Relaxed surfaces of Sc4GaAg3 (P4/mmm)

Miller indices refer to the conventional cell with roughly a = 4.8 Å, c = 6.8 Å. A slab's termination, or an adsorbate's site, needn't be the most stable one. Unless it was free, the lattice is the bulk crystal's, which may come from another functional.

A (100) slab (9 Ag, 3 Ga and 12 Sc atoms), relaxed in r2SCAN with the first 8 atoms held:
24
Lattice="4.7977 0 0 0 6.8369 0 0 0 26.8944" pbc="T T F"
Ag 2.399 0 12.248
Sc 0 1.699 12.248
Ag 2.399 3.418 12.248
Sc 0 5.138 12.248
Ga 0 0 14.647
Sc 2.399 1.699 14.647
Ag 0 3.418 14.647
Sc 2.399 5.138 14.647
Sc 0 1.692 7.474
Sc 0 5.144 7.474
Ag 2.399 0 7.59
Ag 2.399 3.418 7.628
Ga 0 0 9.82
Ag 0 3.418 9.817
Sc 2.399 1.694 9.855
Sc 2.399 5.143 9.855
Ag 2.399 0 17.03
Sc 0 1.694 17.03
Sc 0 5.142 17.03
Ag 2.399 3.418 17.134
Ag 0 3.418 19.239
Ga 0 0 19.505
Sc 2.399 1.631 19.473
Sc 2.399 5.206 19.473

A (112) slab (15 Ag, 5 Ga and 20 Sc atoms), relaxed in r2SCAN:
40
Lattice="6.785 0 0 0 9.6322 0 0 0 24.5465" pbc="T T F"
Sc 1.71 4.908 7.445
Sc 5.075 4.908 7.445
Ga 3.393 7.243 7.4
Sc 1.753 9.621 7.46
Sc 5.032 9.621 7.46
Ag 0 2.443 7.605
Ag 3.393 2.454 7.627
Ag 0 7.28 7.667
Ag 0 0.068 9.812
Ga 0 4.871 9.798
Ag 3.393 4.863 9.836
Ag 3.393 0.083 9.909
Sc 1.694 2.473 9.873
Sc 5.091 2.473 9.873
Sc 1.707 7.277 9.891
Sc 5.078 7.277 9.891
Sc 1.686 4.862 12.242
Sc 5.099 4.862 12.242
Sc 1.686 0.064 12.305
Sc 5.099 0.064 12.305
Ag 0 2.463 12.273
Ga 3.393 2.463 12.273
Ag 0 7.279 12.273
Ag 3.393 7.279 12.273
Ag 3.393 4.843 14.638
Ga 0 0.055 14.748
Ag 3.393 0.063 14.711
Sc 1.694 2.453 14.674
Sc 5.091 2.453 14.674
Ag 0 4.858 14.735
Sc 1.707 7.281 14.655
Sc 5.078 7.281 14.655
Ag 0 2.483 16.942
Ag 3.393 2.472 16.92
Ag 0 7.279 16.879
Sc 1.71 0.018 17.102
Sc 5.075 0.018 17.102
Sc 1.753 4.937 17.087
Sc 5.032 4.937 17.087
Ga 3.393 7.316 17.147

A (001) slab (6 Ag, 2 Ga and 8 Sc atoms), relaxed in r2SCAN with the first 8 atoms held:
16
Lattice="4.7977 0 0 0 4.7977 0 0 0 26.8542" pbc="T T F"
Sc 2.399 0 10.848
Sc 0 2.399 10.848
Ag 0 0 12.567
Ag 2.399 2.399 12.567
Sc 2.399 0 14.287
Sc 0 2.399 14.287
Ga 0 0 15.986
Ag 2.399 2.399 15.986
Sc 2.399 0 7.554
Sc 0 2.399 7.554
Ga 0 0 9.098
Ag 2.399 2.399 9.103
Sc 2.399 0 17.72
Sc 0 2.399 17.72
Ag 0 0 19.398
Ag 2.399 2.399 19.371

A (101) slab (18 Ag, 6 Ga and 24 Sc atoms), relaxed in r2SCAN:
48
Lattice="8.3523 0 0 0 9.5955 0 0 0 26.6817" pbc="T T F"
Ag 2.77 0.02 7.806
Ag 7.032 7.17 7.786
Sc 8.295 0.116 8.454
Sc 4.248 2.448 8.542
Sc 0.004 4.699 8.549
Sc 4.196 7.148 8.532
Ga 5.575 0.014 9.202
Ga 5.599 4.794 9.271
Ag 1.355 7.25 9.321
Ag 1.455 2.361 9.465
Sc 6.925 2.39 10.332
Sc 2.845 4.819 10.354
Sc 6.962 7.215 10.432
Sc 2.872 9.563 10.466
Ag 0.082 0.013 11.331
Ag 4.141 2.429 11.438
Ag 0.053 4.798 11.422
Ag 4.231 7.145 11.486
Sc 5.609 0.016 12.334
Sc 1.42 2.408 12.342
Sc 1.441 7.19 12.325
Sc 5.628 4.768 12.366
Ag 7.038 2.383 13.316
Ga 2.85 4.8 13.293
Ga 2.831 0.002 13.389
Ag 6.995 7.181 13.366
Sc 0.072 4.814 14.348
Sc 4.261 7.206 14.339
Sc 0.053 9.566 14.316
Sc 4.24 2.392 14.357
Ag 1.45 2.347 15.195
Ag 1.54 7.227 15.243
Ag 5.628 0 15.26
Ag 5.599 4.811 15.351
Sc 7.072 2.418 16.249
Sc 2.809 4.765 16.215
Sc 2.836 0.021 16.328
Sc 7.108 7.188 16.349
Ag 4.226 7.159 17.216
Ag 4.326 2.452 17.361
Ga 0.082 9.592 17.411
Ga 0.106 4.812 17.48
Sc 1.485 2.35 18.15
Sc 1.433 7.245 18.14
Sc 5.677 9.497 18.133
Sc 5.738 4.914 18.228
Ag 7.002 2.372 18.895
Ag 2.911 4.817 18.875

A (113) slab (36 Ag, 12 Ga and 48 Sc atoms), relaxed in r2SCAN:
96
Lattice="6.785 0 0 0 24.5215 0 0 0 26.2505" pbc="T T F"
Ag 0 1.808 7.677
Ag 3.393 1.761 7.705
Sc 1.634 16.784 8.005
Sc 5.151 16.784 8.005
Sc 1.714 4.258 8.15
Sc 5.071 4.258 8.15
Ga 0 19.039 8.219
Ga 3.393 6.543 8.441
Ag 3.393 18.983 8.513
Ag 0 6.534 8.728
Sc 1.636 21.303 8.721
Sc 5.149 21.303 8.721
Sc 1.762 8.879 8.926
Sc 5.023 8.879 8.926
Ag 0 23.715 9.334
Ag 3.393 23.665 9.312
Ag 0 11.163 9.572
Ag 3.393 11.191 9.595
Sc 1.694 13.577 9.636
Sc 5.091 13.577 9.636
Sc 1.692 1.528 9.967
Sc 5.093 1.528 9.967
Ag 0 15.776 10.12
Ga 3.393 15.925 10.07
Ga 0 3.871 10.457
Ag 3.393 3.9 10.597
Sc 1.686 18.39 10.693
Sc 5.099 18.39 10.693
Sc 1.714 6.199 10.924
Sc 5.071 6.199 10.924
Ag 3.393 20.805 10.976
Ag 0 20.76 11.083
Ag 0 8.543 11.255
Ag 3.393 8.569 11.394
Sc 1.7 23.15 11.595
Sc 5.085 23.15 11.595
Sc 1.689 10.872 11.831
Sc 5.096 10.872 11.831
Ag 3.393 13.274 11.924
Ga 0 13.291 11.998
Ag 0 0.861 12.27
Ga 3.393 0.939 12.294
Sc 1.709 15.616 12.497
Sc 5.076 15.616 12.497
Sc 1.675 3.306 12.811
Sc 5.11 3.306 12.811
Ag 3.393 18.004 13.049
Ag 0 18.05 13.055
Ag 3.393 5.648 13.195
Ag 0 5.694 13.201
Sc 1.718 20.392 13.44
Sc 5.067 20.392 13.44
Sc 1.684 8.082 13.753
Sc 5.101 8.082 13.753
Ga 0 22.759 13.956
Ag 3.393 22.837 13.98
Ag 0 10.424 14.326
Ga 3.393 10.407 14.252
Sc 1.703 12.826 14.419
Sc 5.082 12.826 14.419
Sc 1.692 0.548 14.655
Sc 5.093 0.548 14.655
Ag 0 15.129 14.857
Ag 3.393 15.155 14.995
Ag 3.393 2.938 15.167
Ag 0 2.893 15.274
Sc 1.679 17.499 15.327
Sc 5.106 17.499 15.327
Sc 1.706 5.308 15.558
Sc 5.079 5.308 15.558
Ag 0 19.798 15.653
Ga 3.393 19.827 15.793
Ag 3.393 7.922 16.13
Ga 0 7.773 16.18
Sc 1.701 22.17 16.284
Sc 5.084 22.17 16.284
Sc 1.698 10.121 16.614
Sc 5.087 10.121 16.614
Ag 0 12.507 16.656
Ag 3.393 12.535 16.678
Ag 0 0.033 16.939
Ag 3.393 24.505 16.917
Sc 1.631 14.819 17.325
Sc 5.154 14.819 17.325
Sc 1.757 2.395 17.53
Sc 5.028 2.395 17.53
Ag 3.393 17.164 17.523
Ag 0 4.715 17.737
Ga 0 17.155 17.809
Ga 3.393 4.659 18.032
Sc 1.678 19.44 18.1
Sc 5.107 19.44 18.1
Sc 1.758 6.914 18.245
Sc 5.027 6.914 18.245
Ag 0 21.937 18.546
Ag 3.393 21.89 18.573
